Relaxed structures: Re(0001) on NaTaO3(010) (orthorhombic perovskite structure)

The metal film is strained to fit the substrate, and the learned potential PET-MAD placed it. DFT then relaxed the substrate's upper half and the film's two nearest planes, with the rest of the film rigid.

The interface (24 Na, 72 O, 56 Re and 24 Ta atoms), relaxed in r2SCAN+rVV10:
176
Lattice="5.4348 0 0 0 16.5114 0 0 0 35.4518" pbc="T T F"
Na 3.951 3.98 5.5
Na 3.951 9.484 5.5
Na 3.951 14.988 5.5
O 0.294 2.871 5.948
O 2.192 5.152 5.887
O 0.294 8.375 5.948
O 2.192 10.656 5.887
O 0.294 13.879 5.948
O 2.192 16.16 5.887
Na 3.817 1.205 6.636
Na 3.817 6.709 6.636
Na 3.817 12.213 6.636
Ta 1.242 4.029 6.962
Ta 1.242 9.533 6.962
Ta 1.242 15.036 6.962
O 2.85 2.97 7.484
O 5.234 5.275 7.498
O 2.85 8.474 7.484
O 5.234 10.779 7.498
O 2.85 13.977 7.484
O 5.234 16.283 7.498
O 1.143 3.884 9.1
O 1.143 9.388 9.1
O 1.143 14.891 9.1
O 1.625 1.133 9.268
O 1.625 6.637 9.268
O 1.625 12.141 9.268
Ta 0.058 0.085 9.435
Ta 0.058 5.589 9.435
Ta 0.058 11.093 9.435
Ta 2.795 2.81 9.454
Ta 2.795 8.314 9.454
Ta 2.795 13.818 9.454
O 4.304 1.579 9.598
O 4.304 7.083 9.598
O 4.304 12.587 9.598
O 3.91 4.309 9.819
O 3.91 9.813 9.819
O 3.91 15.317 9.819
Na 2.743 0.162 11.366
O 2.32 2.685 11.369
Na 5.417 2.945 11.358
O 0.402 5.394 11.372
Na 2.743 5.666 11.366
O 2.32 8.188 11.369
Na 5.417 8.449 11.358
O 0.402 10.897 11.372
Na 2.743 11.17 11.366
O 2.32 13.692 11.369
Na 5.417 13.952 11.358
O 0.402 16.401 11.372
O 4.294 1.59 13.015
O 3.858 4.342 13.015
O 4.294 7.094 13.015
O 3.858 9.846 13.015
O 4.294 12.598 13.015
O 3.858 15.35 13.015
Ta 0 0 13.305
Ta 2.717 2.752 13.305
Ta 0 5.504 13.305
Ta 2.717 8.256 13.305
Ta 0 11.008 13.305
Ta 2.717 13.759 13.305
O 1.573 1.17 13.635
O 1.146 3.919 13.594
O 1.57 6.672 13.628
O 1.145 9.419 13.607
O 1.576 12.17 13.626
O 1.141 14.923 13.586
O 5.025 0.058 15.245
Na 0.034 2.596 15.236
O 3.144 2.871 15.241
Na 2.7 5.305 15.239
Na 0.041 8.073 15.238
O 3.135 8.342 15.245
O 5.01 11.096 15.234
Na 0.017 13.613 15.236
Na 2.694 16.302 15.24
O 5.042 5.546 15.264
Na 2.701 10.814 15.255
O 3.111 13.889 15.251
O 1.232 3.939 16.799
O 1.17 9.447 16.788
O 1.174 14.957 16.787
O 1.615 1.149 16.987
O 1.582 6.674 16.984
O 1.567 12.19 16.981
Ta 0.079 10.958 17.119
Ta 0.069 16.463 17.149
Ta 2.775 2.65 17.158
Ta 0.09 5.44 17.174
Ta 2.783 8.157 17.163
Ta 2.757 13.688 17.187
O 4.381 1.634 17.338
O 4.331 7.084 17.41
O 3.812 9.891 17.428
O 4.314 12.641 17.364
O 3.852 15.399 17.527
O 3.912 4.33 17.564
O 2.607 2.874 19.132
O 0.284 5.137 19.142
O 2.461 8.514 19.09
O 0.021 10.819 19.087
O 2.454 14.086 19.119
O 0.135 16.276 19.138
Ta 3.731 9.989 19.544
Ta 4.168 3.991 19.649
Ta 3.938 15.278 19.664
O 2.661 11.256 20.141
Na 1.728 6.712 20.239
Na 0.919 12.58 20.161
Na 1.325 1.344 20.253
O 3.32 5.15 20.72
Na 1.082 9.625 20.674
O 5.012 2.791 20.784
Na 1.452 3.991 20.759
O 4.76 14.122 20.816
Na 1.253 15.174 20.799
O 3.079 16.445 20.762
O 4.356 9.164 21.078
Re 4.998 2.441 23.041
Re 4.191 9.449 23.137
Re 4.594 14.171 23.189
Re 3.297 16.501 23.155
Re 3.778 4.784 23.305
Re 3.008 11.776 23.324
Re 0.638 0.107 23.413
Re 2.274 2.399 23.382
Re 1.091 4.795 23.421
Re 2.623 7.115 23.381
Re 5.374 7.115 23.372
Re 1.478 9.454 23.449
Re 0.33 11.829 23.384
Re 1.856 14.149 23.422
Re 3.603 1.567 25.376
Re 5.122 3.927 25.401
Re 4.35 11.018 25.45
Re 3.193 13.384 25.443
Re 4.694 15.722 25.401
Re 0.852 1.627 25.462
Re 2.44 3.952 25.494
Re 1.247 6.326 25.504
Re 3.969 6.288 25.483
Re 0.051 8.69 25.465
Re 2.815 8.672 25.475
Re 1.647 11.056 25.508
Re 0.446 13.408 25.473
Re 2.019 15.764 25.482
Re 0.692 0.034 27.765
Re 3.409 0.034 27.765
Re 2.245 2.393 27.765
Re 4.962 2.393 27.765
Re 1.08 4.751 27.765
Re 3.798 4.751 27.765
Re 2.633 7.11 27.765
Re 5.351 7.11 27.765
Re 1.469 9.469 27.765
Re 4.186 9.469 27.765
Re 0.304 11.828 27.765
Re 3.021 11.828 27.765
Re 1.857 14.187 27.765
Re 4.574 14.187 27.765
Re 0.822 1.607 29.99
Re 3.539 1.607 29.99
Re 2.374 3.965 29.99
Re 5.092 3.965 29.99
Re 1.21 6.324 29.99
Re 3.927 6.324 29.99
Re 0.045 8.683 29.99
Re 2.763 8.683 29.99
Re 1.598 11.042 29.99
Re 4.315 11.042 29.99
Re 0.433 13.4 29.99
Re 3.151 13.4 29.99
Re 1.986 15.759 29.99
Re 4.704 15.759 29.99

The substrate's slab alone (24 Na, 72 O and 24 Ta atoms), relaxed in r2SCAN+rVV10:
120
Lattice="5.4348 0 0 0 16.5114 0 0 0 35.4518" pbc="T T F"
Na 3.951 3.98 5.5
Na 3.951 9.484 5.5
Na 3.951 14.988 5.5
O 0.294 2.871 5.948
O 2.192 5.152 5.887
O 0.294 8.375 5.948
O 2.192 10.656 5.887
O 0.294 13.879 5.948
O 2.192 16.16 5.887
Na 3.817 1.205 6.636
Na 3.817 6.709 6.636
Na 3.817 12.213 6.636
Ta 1.242 4.029 6.962
Ta 1.242 9.533 6.962
Ta 1.242 15.036 6.962
O 2.85 2.97 7.484
O 5.234 5.275 7.498
O 2.85 8.474 7.484
O 5.234 10.779 7.498
O 2.85 13.977 7.484
O 5.234 16.283 7.498
O 1.143 3.884 9.1
O 1.143 9.388 9.1
O 1.143 14.891 9.1
O 1.625 1.133 9.268
O 1.625 6.637 9.268
O 1.625 12.141 9.268
Ta 0.058 0.085 9.435
Ta 0.058 5.589 9.435
Ta 0.058 11.093 9.435
Ta 2.795 2.81 9.454
Ta 2.795 8.314 9.454
Ta 2.795 13.818 9.454
O 4.304 1.579 9.598
O 4.304 7.083 9.598
O 4.304 12.587 9.598
O 3.91 4.309 9.819
O 3.91 9.813 9.819
O 3.91 15.317 9.819
Na 2.743 0.162 11.366
O 2.32 2.685 11.369
Na 5.417 2.945 11.358
O 0.402 5.394 11.372
Na 2.743 5.666 11.366
O 2.32 8.188 11.369
Na 5.417 8.449 11.358
O 0.402 10.897 11.372
Na 2.743 11.17 11.366
O 2.32 13.692 11.369
Na 5.417 13.952 11.358
O 0.402 16.401 11.372
O 4.294 1.59 13.015
O 3.858 4.342 13.015
O 4.294 7.094 13.015
O 3.858 9.846 13.015
O 4.294 12.598 13.015
O 3.858 15.35 13.015
Ta 0 0 13.305
Ta 2.717 2.752 13.305
Ta 0 5.504 13.305
Ta 2.717 8.256 13.305
Ta 0 11.008 13.305
Ta 2.717 13.759 13.305
O 1.581 1.163 13.621
O 1.137 3.911 13.577
O 1.579 6.664 13.619
O 1.14 9.409 13.582
O 1.579 12.163 13.612
O 1.137 14.915 13.568
O 5.048 0.042 15.237
O 3.12 2.88 15.239
Na 0.018 8.103 15.224
O 3.123 8.366 15.233
O 5.026 11.07 15.231
Na 0.011 13.619 15.239
O 3.104 13.878 15.235
Na 0.026 2.615 15.257
Na 2.698 5.324 15.262
O 5.058 5.56 15.257
Na 2.693 10.842 15.251
Na 2.698 16.321 15.264
O 1.233 3.966 16.827
O 1.158 9.452 16.771
O 1.19 14.962 16.793
O 1.587 6.693 17.048
O 1.57 12.175 17.016
O 1.599 1.172 17.065
Ta 2.764 2.686 17.176
Ta 0.067 5.488 17.186
Ta 2.752 8.229 17.155
Ta 0.046 10.968 17.157
Ta 2.743 13.686 17.176
Ta 0.055 16.469 17.168
O 4.361 1.621 17.29
O 4.326 12.633 17.317
O 4.298 7.101 17.373
O 3.811 9.9 17.471
O 3.854 15.375 17.52
O 3.926 4.342 17.57
O 2.679 2.885 19.148
O 0.266 5.235 19.15
O 2.445 8.519 19.091
O 0.045 10.793 19.118
O 2.515 13.965 19.116
O 0.124 16.265 19.13
Ta 4.239 3.986 19.675
Na 2.081 6.481 19.712
Ta 3.812 9.858 19.665
Ta 3.976 15.187 19.661
Na 1.414 1.312 19.938
Na 1.097 12.503 20.007
O 2.745 11.01 20.546
O 5.246 2.82 20.63
O 4.923 14.058 20.723
O 3.021 16.313 20.711
O 3.343 5.036 20.846
O 4.561 8.81 20.914
Na 1.164 9.472 20.94
Na 1.263 15.168 21.216
Na 1.504 3.982 21.281

The substrate's slab alone (24 Na, 72 O and 24 Ta atoms), relaxed in r2SCAN+rVV10:
120
Lattice="5.4348 0 0 0 16.5114 0 0 0 35.4518" pbc="T T F"
Na 3.951 3.98 5.5
Na 3.951 9.484 5.5
Na 3.951 14.988 5.5
O 0.294 2.871 5.948
O 2.192 5.152 5.887
O 0.294 8.375 5.948
O 2.192 10.656 5.887
O 0.294 13.879 5.948
O 2.192 16.16 5.887
Na 3.817 1.205 6.636
Na 3.817 6.709 6.636
Na 3.817 12.213 6.636
Ta 1.242 4.029 6.962
Ta 1.242 9.533 6.962
Ta 1.242 15.036 6.962
O 2.85 2.97 7.484
O 5.234 5.275 7.498
O 2.85 8.474 7.484
O 5.234 10.779 7.498
O 2.85 13.977 7.484
O 5.234 16.283 7.498
O 1.143 3.884 9.1
O 1.143 9.388 9.1
O 1.143 14.891 9.1
O 1.625 1.133 9.268
O 1.625 6.637 9.268
O 1.625 12.141 9.268
Ta 0.058 0.085 9.435
Ta 0.058 5.589 9.435
Ta 0.058 11.093 9.435
Ta 2.795 2.81 9.454
Ta 2.795 8.314 9.454
Ta 2.795 13.818 9.454
O 4.304 1.579 9.598
O 4.304 7.083 9.598
O 4.304 12.587 9.598
O 3.91 4.309 9.819
O 3.91 9.813 9.819
O 3.91 15.317 9.819
Na 2.743 0.162 11.366
O 2.32 2.685 11.369
Na 5.417 2.945 11.358
O 0.402 5.394 11.372
Na 2.743 5.666 11.366
O 2.32 8.188 11.369
Na 5.417 8.449 11.358
O 0.402 10.897 11.372
Na 2.743 11.17 11.366
O 2.32 13.692 11.369
Na 5.417 13.952 11.358
O 0.402 16.401 11.372
O 4.294 1.59 13.015
O 3.858 4.342 13.015
O 4.294 7.094 13.015
O 3.858 9.846 13.015
O 4.294 12.598 13.015
O 3.858 15.35 13.015
Ta 0 0 13.305
Ta 2.717 2.752 13.305
Ta 0 5.504 13.305
Ta 2.717 8.256 13.305
Ta 0 11.008 13.305
Ta 2.717 13.759 13.305
O 1.58 1.159 13.619
O 1.136 3.907 13.576
O 1.58 6.663 13.619
O 1.136 9.411 13.576
O 1.58 12.167 13.619
O 1.136 14.915 13.576
O 5.035 0.06 15.239
Na 0.026 2.592 15.24
O 3.117 2.874 15.237
O 5.035 5.564 15.239
Na 0.026 8.096 15.24
O 3.117 8.377 15.237
O 5.035 11.067 15.239
Na 0.026 13.6 15.24
O 3.117 13.881 15.237
Na 2.701 5.311 15.255
Na 2.701 10.815 15.255
Na 2.701 16.319 15.255
O 1.189 3.948 16.793
O 1.189 9.452 16.793
O 1.189 14.956 16.793
O 1.584 1.176 17.009
O 1.584 6.679 17.009
O 1.584 12.183 17.009
Ta 2.775 2.669 17.174
Ta 0.076 5.447 17.156
Ta 2.775 8.173 17.174
Ta 0.076 10.951 17.156
Ta 2.775 13.677 17.174
Ta 0.076 16.454 17.156
O 4.341 1.622 17.334
O 4.341 7.126 17.334
O 4.341 12.63 17.334
O 3.856 4.377 17.511
O 3.856 9.88 17.511
O 3.856 15.384 17.511
O 2.517 2.98 19.11
O 0.124 5.295 19.126
O 2.517 8.484 19.11
O 0.124 10.799 19.126
O 2.517 13.988 19.11
O 0.124 16.303 19.126
Ta 3.952 4.235 19.648
Ta 3.952 9.739 19.648
Ta 3.952 15.242 19.648
Na 1.088 1.558 19.97
Na 1.088 7.062 19.97
Na 1.088 12.566 19.97
O 4.904 3.117 20.726
O 3 5.391 20.659
O 4.904 8.62 20.726
O 3 10.895 20.659
O 4.904 14.124 20.726
O 3 16.398 20.659
Na 1.223 4.291 21.133
Na 1.223 9.794 21.133
Na 1.223 15.298 21.133

The strained film alone (56 Re atoms), relaxed in r2SCAN+rVV10:
56
Lattice="5.4348 0 0 0 16.5114 0 0 0 35.4518" pbc="T T F"
Re 1.441 0.459 23.196
Re 4.158 0.459 23.196
Re 0.276 2.818 23.196
Re 2.994 2.818 23.196
Re 1.829 5.177 23.196
Re 4.546 5.177 23.196
Re 0.664 7.535 23.196
Re 3.382 7.535 23.196
Re 2.217 9.894 23.196
Re 4.934 9.894 23.196
Re 1.053 12.253 23.196
Re 3.77 12.253 23.196
Re 2.605 14.612 23.196
Re 5.323 14.612 23.196
Re 1.599 2.028 25.315
Re 4.316 2.028 25.316
Re 0.434 4.387 25.316
Re 3.152 4.387 25.316
Re 1.987 6.746 25.315
Re 4.704 6.746 25.315
Re 0.822 9.105 25.315
Re 3.54 9.105 25.315
Re 2.375 11.463 25.316
Re 5.093 11.463 25.316
Re 1.211 13.822 25.316
Re 3.928 13.822 25.316
Re 0.046 16.181 25.315
Re 2.763 16.181 25.315
Re 1.445 0.465 27.626
Re 4.162 0.465 27.626
Re 0.28 2.823 27.626
Re 2.998 2.823 27.626
Re 1.833 5.182 27.626
Re 4.551 5.182 27.626
Re 0.669 7.541 27.626
Re 3.386 7.541 27.626
Re 2.221 9.9 27.626
Re 4.939 9.9 27.626
Re 1.057 12.258 27.626
Re 3.774 12.258 27.626
Re 2.61 14.617 27.626
Re 5.327 14.617 27.626
Re 1.574 2.037 29.851
Re 4.292 2.037 29.851
Re 0.41 4.396 29.851
Re 3.127 4.396 29.851
Re 1.963 6.755 29.851
Re 4.68 6.755 29.851
Re 0.798 9.114 29.851
Re 3.515 9.114 29.851
Re 2.351 11.472 29.851
Re 5.068 11.472 29.851
Re 1.186 13.831 29.851
Re 3.904 13.831 29.851
Re 0.022 16.19 29.851
Re 2.739 16.19 29.851
